Relaxed point defects in Ti3MoC3 (Cmcm)

Each is one defect in a periodic cell, named by the atoms that it adds and removes. Nearby atoms may have rearranged, and its site needn't be the most stable one. Unless it was free, the lattice is the bulk crystal's, which may come from another functional.

O in place of one C atom (C35Mo12OTi36), relaxed in r2SCAN:
84
Lattice="0 8.4305 4.3205 -8.6499 0 4.3205 4.325 -4.2152 8.641" pbc="T T T"
Ti -0.004 1.014 1.08
Ti -0.001 -1.009 3.24
Ti -2.061 1.078 3.242
C -0.001 1.118 3.24
C -2.165 3.163 3.242
Mo -0.005 3.327 3.24
Ti -2.063 -1.077 5.402
C -0.003 -1.116 5.4
Ti 2.058 -1.08 5.4
Mo -4.325 0.896 5.404
Ti -0.003 1.011 5.399
C -6.491 1.069 5.397
C -2.164 1.051 5.401
Ti -6.382 3.134 5.402
C -4.328 3.114 5.403
Ti -2.257 3.135 5.402
Mo -0.005 5.106 5.413
Ti -4.276 5.225 5.404
C -2.162 5.265 5.401
C 0.001 7.318 5.401
Ti -2.061 7.356 5.402
Ti 2.054 1.075 7.546
C -6.491 3.186 7.541
C -6.486 7.371 7.546
Ti 2.264 -3.139 7.561
C -2.163 -1.055 7.564
C 2.155 -1.053 7.559
C -6.49 -1.05 7.556
Ti 0 -1.013 7.559
Mo -4.328 -0.884 7.564
Ti -6.593 1.082 7.562
Ti -2.06 1.076 7.563
C -0.001 1.113 7.558
Ti -4.322 3.196 7.565
C -2.16 3.16 7.568
C 2.162 3.163 7.561
Mo -0.004 3.327 7.552
Ti -6.377 5.299 7.592
C -4.326 5.328 7.559
Ti -2.259 5.292 7.568
C -2.163 7.378 7.561
Mo -4.326 7.539 7.569
Mo -0.001 -3.316 9.731
C -2.163 -3.177 9.724
C 2.161 -3.167 9.719
Ti -2.063 -1.082 9.718
C -0.004 -1.119 9.721
Ti 2.05 -1.089 9.719
Mo -4.329 0.883 9.71
C -2.16 1.049 9.733
Ti 0.009 1.01 9.721
C 2.183 1.034 9.716
C -6.49 1.056 9.717
Ti -6.385 3.138 9.722
C -4.324 3.098 9.722
Ti -2.263 3.136 9.719
Ti 2.254 3.157 9.718
Mo 0 5.106 9.724
Ti -4.321 5.224 9.722
C -6.479 5.272 9.709
C -2.166 5.265 9.726
C 2.162 5.267 9.718
Ti -6.59 7.363 9.725
C -4.327 -3.099 11.88
Ti -2.269 -3.134 11.882
C -2.167 -1.031 11.902
Ti 0.002 -1.021 11.881
Mo -4.328 -0.895 11.87
Ti -2.053 1.078 11.852
C -0.002 1.108 11.886
Ti 2.062 1.073 11.892
Ti -4.327 3.2 11.883
C -2.161 3.15 11.901
C 2.161 3.162 11.882
Mo 0.001 3.313 11.872
Ti -6.384 5.295 11.876
C -4.326 5.33 11.881
Ti -2.267 5.293 11.88
Mo -4.437 0.887 14.047
O -2.061 1.061 14.041
C -4.321 3.076 14.041
Ti -2.259 3.163 14.041
Ti -4.325 5.232 14.04
Ti -4.328 3.202 16.199

N in place of one C atom (C35Mo12NTi36), relaxed in r2SCAN:
84
Lattice="0 8.4305 4.3205 -8.6499 0 4.3205 4.325 -4.2152 8.641" pbc="T T T"
Ti 0 1.014 1.08
Ti 0 -1.011 3.24
Ti -2.061 1.077 3.241
C 0 1.117 3.24
C -2.163 3.163 3.242
Mo -0.002 3.327 3.24
Ti -2.062 -1.077 5.402
C -0.001 -1.116 5.401
Ti 2.059 -1.078 5.4
Mo -4.328 0.895 5.403
Ti -0.001 1.012 5.401
C -6.49 1.062 5.399
C -2.163 1.053 5.401
C -4.329 3.11 5.402
Ti -2.263 3.138 5.402
Ti -6.388 3.157 5.4
Mo 0 5.103 5.404
Ti -4.319 5.225 5.402
C -2.166 5.268 5.4
C 0 7.316 5.401
Ti -2.061 7.353 5.401
Ti -6.383 5.296 7.549
Ti 2.264 -3.139 7.561
C -6.488 -1.051 7.559
C -2.162 -1.054 7.562
C 2.16 -1.053 7.56
Ti 0.001 -1.012 7.561
Mo -4.327 -0.886 7.563
Ti -6.59 1.081 7.559
Ti -2.06 1.077 7.564
C 0 1.115 7.561
Ti 2.06 1.077 7.557
C -6.489 3.173 7.551
Ti -4.323 3.199 7.563
C -2.162 3.162 7.564
C 2.163 3.162 7.561
Mo -0.002 3.328 7.555
C -4.327 5.329 7.556
Ti -2.264 5.292 7.563
C -6.488 7.374 7.553
C -2.163 7.378 7.561
Mo -4.325 7.543 7.563
Mo -0.001 -3.323 9.725
C -2.161 -3.172 9.722
C 2.163 -3.164 9.72
Ti -2.061 -1.08 9.722
C -0.001 -1.117 9.722
Ti 2.06 -1.08 9.72
Mo -4.325 0.885 9.719
Ti 0.004 1.01 9.724
C 2.177 1.044 9.721
C -6.488 1.054 9.72
C -2.162 1.05 9.729
Ti -6.386 3.139 9.719
C -4.325 3.099 9.721
Ti -2.264 3.135 9.723
Ti 2.263 3.143 9.72
Mo 0 5.104 9.723
Ti -4.327 5.226 9.719
C -6.487 5.27 9.712
C -2.165 5.266 9.723
C 2.162 5.266 9.719
Ti -6.59 7.357 9.72
C -4.325 -3.1 11.88
Ti -2.265 -3.137 11.882
C -2.164 -1.044 11.891
Ti 0.002 -1.018 11.881
Mo -4.327 -0.893 11.875
Ti -2.058 1.077 11.892
C -0.001 1.112 11.886
Ti 2.061 1.076 11.886
Ti -4.327 3.203 11.88
C -2.163 3.156 11.891
C 2.163 3.162 11.881
Mo 0.001 3.324 11.878
Ti -6.385 5.294 11.877
C -4.326 5.33 11.88
Ti -2.265 5.291 11.882
Mo -4.354 0.886 14.046
N -2.121 1.057 14.04
C -4.322 3.09 14.041
Ti -2.265 3.128 14.041
Ti -4.322 5.229 14.04
Ti -4.327 3.204 16.202

P in place of one C atom (C35Mo12PTi36), relaxed in r2SCAN:
84
Lattice="0 8.4305 4.3205 -8.6499 0 4.3205 4.325 -4.2152 8.641" pbc="T T T"
Ti 0.001 1.047 1.099
Ti -0.001 -1.004 3.248
Ti -2.063 1.077 3.249
Mo -0.002 3.291 3.243
C 0.001 1.112 3.25
C -2.17 3.156 3.253
Ti -2.064 -1.071 5.402
C -0.005 -1.105 5.406
Ti 2.056 -1.068 5.403
Mo -4.319 0.887 5.404
Ti 0.001 1.011 5.407
C -6.481 1.052 5.41
C -2.161 1.054 5.405
Ti -6.368 3.123 5.401
C -4.312 3.095 5.396
Ti -2.259 3.139 5.398
Mo -0.001 5.114 5.409
Ti -4.312 5.213 5.398
C -2.162 5.269 5.401
C -0.002 7.328 5.443
Ti -2.071 7.357 5.417
C 2.148 3.169 7.55
Mo -0.009 3.322 7.526
Ti 2.256 -3.132 7.566
C 2.15 -1.056 7.554
C -6.489 -1.048 7.565
C -2.163 -1.048 7.56
Ti -0.002 -1.008 7.56
Mo -4.323 -0.891 7.559
Ti -6.584 1.077 7.568
Ti -2.063 1.079 7.558
C -0.001 1.115 7.559
Ti 2.06 1.076 7.562
C -6.476 3.157 7.567
Ti -4.323 3.203 7.554
C -2.161 3.166 7.557
Ti -6.385 5.292 7.553
C -4.325 5.332 7.554
Ti -2.264 5.296 7.559
C -6.473 7.383 7.57
C -2.161 7.38 7.564
Mo -4.318 7.543 7.59
Mo 0.013 -3.299 9.726
C 2.164 -3.164 9.729
C -2.159 -3.15 9.719
Ti -2.062 -1.068 9.721
C -0.007 -1.112 9.721
Ti 2.046 -1.088 9.723
Mo -4.324 0.899 9.712
Ti -0.012 1.001 9.72
C 2.152 1.03 9.72
C -6.485 1.055 9.722
C -2.166 1.055 9.718
Ti -6.393 3.145 9.704
C -4.323 3.112 9.681
Ti -2.252 3.145 9.704
Ti 2.074 3.183 9.715
Mo -0.017 5.134 9.721
C -6.492 5.274 9.715
Ti -4.327 5.252 9.702
C -2.167 5.274 9.713
C 2.154 5.281 9.717
Ti -6.581 7.359 9.738
Ti -4.325 3.234 11.757
C -4.325 -3.1 11.896
Ti -2.255 -3.133 11.888
C -2.152 -1.057 11.873
Ti 0.001 -1.014 11.882
Mo -4.326 -0.927 11.883
Ti -2.061 1.075 11.885
C 0 1.113 11.88
Ti 2.062 1.076 11.876
C -2.151 3.169 11.87
C 2.15 3.167 11.891
Mo 0 3.323 11.876
Ti -6.393 5.302 11.874
C -4.326 5.338 11.866
Ti -2.262 5.304 11.874
Mo -4.325 0.604 14.045
C -2.15 1.029 14.04
P -4.324 2.962 14.043
Ti -2.073 3.185 14.042
Ti -4.326 5.347 14.037
Ti -4.324 3.236 16.327

Si in place of one C atom (C35Mo12SiTi36), relaxed in r2SCAN:
84
Lattice="0 8.4305 4.3205 -8.6499 0 4.3205 4.325 -4.2152 8.641" pbc="T T T"
Ti -0.006 0.991 1.081
Ti -0.001 -1.02 3.243
Ti -2.057 1.076 3.236
C 0 1.116 3.236
C -2.163 3.159 3.237
Mo -0.002 3.331 3.213
Ti -2.055 -1.079 5.397
C 0.002 -1.114 5.398
Ti 2.059 -1.075 5.404
Mo -4.291 0.847 5.4
C -6.474 0.989 5.404
C -2.152 1.043 5.391
Ti -0.001 1.008 5.394
Ti -6.339 2.951 5.404
C -4.296 3.062 5.401
Ti -2.243 3.124 5.395
Mo -0.007 5.11 5.414
Ti -4.195 5.218 5.405
C -2.13 5.258 5.401
C 0 7.309 5.404
Ti -2.056 7.359 5.401
Ti -2.061 1.079 7.544
C -0.007 1.115 7.546
Ti 2.044 1.081 7.544
Ti 2.263 -3.132 7.564
C -6.485 -1.057 7.57
C 2.157 -1.051 7.557
C -2.16 -1.047 7.557
Ti -0.003 -1.015 7.552
Mo -4.319 -0.886 7.559
Ti -6.589 1.061 7.578
C -6.482 3.144 7.579
Ti -4.314 3.202 7.565
C -2.157 3.162 7.557
C 2.159 3.167 7.559
Mo 0.001 3.328 7.567
C -4.305 5.329 7.583
Ti -2.244 5.292 7.574
C -6.48 7.387 7.574
C -2.154 7.376 7.558
Mo -4.317 7.535 7.561
Ti -6.361 5.292 7.724
Mo 0.013 -3.308 9.72
C 2.162 -3.165 9.719
C -2.177 -3.116 9.721
Ti -2.062 -1.065 9.709
C -0.007 -1.113 9.713
Ti 2.039 -1.086 9.716
Mo -4.334 0.893 9.712
Ti -0.001 1.015 9.697
C -6.493 1.051 9.721
C -2.163 1.063 9.678
C 2.085 1.068 9.714
Ti -6.38 3.129 9.732
C -4.322 3.099 9.727
Ti -2.262 3.156 9.707
Ti 2.24 3.164 9.723
Mo 0.002 5.11 9.726
Ti -4.3 5.226 9.744
C -2.158 5.273 9.725
C 2.157 5.278 9.727
Ti -6.588 7.341 9.741
C -6.469 5.259 9.765
Ti -2.044 1.089 11.723
C -4.331 -3.092 11.889
Ti -2.27 -3.139 11.878
C -2.162 -1.061 11.868
Ti 0.005 -1.009 11.877
Mo -4.332 -0.867 11.895
C 0.007 1.119 11.865
Ti 2.06 1.081 11.879
Ti -4.323 3.198 11.893
C -2.158 3.182 11.87
C 2.161 3.168 11.886
Mo 0 3.332 11.883
Ti -6.384 5.293 11.894
C -4.325 5.334 11.887
Ti -2.264 5.307 11.876
Mo -4.532 0.906 14.036
Si -2.228 1.014 14.045
C -4.353 3.142 14.044
Ti -2.265 3.301 14.042
Ti -4.348 5.247 14.046
Ti -4.324 3.194 16.197

S in place of one C atom (C35Mo12STi36), relaxed in r2SCAN:
84
Lattice="0 8.4305 4.3205 -8.6499 0 4.3205 4.325 -4.2152 8.641" pbc="T T T"
Ti -0.008 1.001 1.083
Ti -0.002 -1.017 3.243
Ti -2.06 1.072 3.238
C -0.001 1.11 3.24
C -2.165 3.157 3.238
Mo -0.01 3.306 3.24
Ti -2.058 -1.077 5.398
C 0 -1.116 5.401
Ti 2.057 -1.079 5.404
Mo -4.304 0.861 5.4
C -6.482 1.003 5.402
C -2.156 1.043 5.394
Ti 0 1.009 5.397
Ti -6.347 2.991 5.405
C -4.304 3.078 5.4
Ti -2.243 3.123 5.395
Mo -0.006 5.101 5.424
Ti -4.202 5.204 5.403
C -2.135 5.259 5.398
C -0.002 7.31 5.406
Ti -2.059 7.356 5.403
Ti -2.057 1.08 7.546
C -0.002 1.117 7.547
Ti 2.051 1.078 7.55
Ti 2.257 -3.138 7.565
C -6.489 -1.056 7.567
C 2.154 -1.053 7.558
C -2.162 -1.047 7.558
Ti 0 -1.013 7.553
Mo -4.325 -0.883 7.562
Ti -6.59 1.063 7.577
C -6.487 3.156 7.568
Ti -4.312 3.19 7.572
C -2.157 3.161 7.562
C 2.162 3.165 7.564
Mo 0 3.331 7.552
C -4.311 5.325 7.577
Ti -2.249 5.292 7.573
C -6.484 7.386 7.564
C -2.159 7.376 7.559
Mo -4.32 7.542 7.577
Ti -6.361 5.295 7.698
Mo 0.008 -3.291 9.727
C 2.16 -3.169 9.72
C -2.173 -3.122 9.721
Ti -2.062 -1.062 9.707
C -0.003 -1.111 9.712
Ti 2.048 -1.086 9.715
Mo -4.334 0.887 9.703
Ti 0.006 1.013 9.702
C -6.49 1.051 9.722
C -2.163 1.062 9.686
C 2.111 1.054 9.713
Ti -6.38 3.129 9.732
C -4.321 3.1 9.726
Ti -2.261 3.152 9.707
Ti 2.247 3.161 9.721
Mo 0.002 5.11 9.729
Ti -4.307 5.229 9.737
C -2.162 5.272 9.725
C 2.155 5.272 9.724
Ti -6.593 7.346 9.741
C -6.473 5.262 9.754
Ti -2.039 1.09 11.744
C -4.332 -3.097 11.887
Ti -2.269 -3.135 11.879
C -2.169 -1.048 11.878
Ti 0.01 -1.022 11.871
Mo -4.338 -0.903 11.866
C 0.008 1.114 11.867
Ti 2.064 1.076 11.877
Ti -4.327 3.214 11.885
C -2.159 3.179 11.882
C 2.16 3.167 11.885
Mo 0.001 3.332 11.867
Ti -6.386 5.294 11.892
C -4.326 5.336 11.885
Ti -2.265 5.31 11.874
Mo -4.497 0.887 14.047
S -2.184 1.033 14.041
C -4.344 3.123 14.043
Ti -2.27 3.293 14.04
Ti -4.344 5.262 14.044
Ti -4.332 3.212 16.202
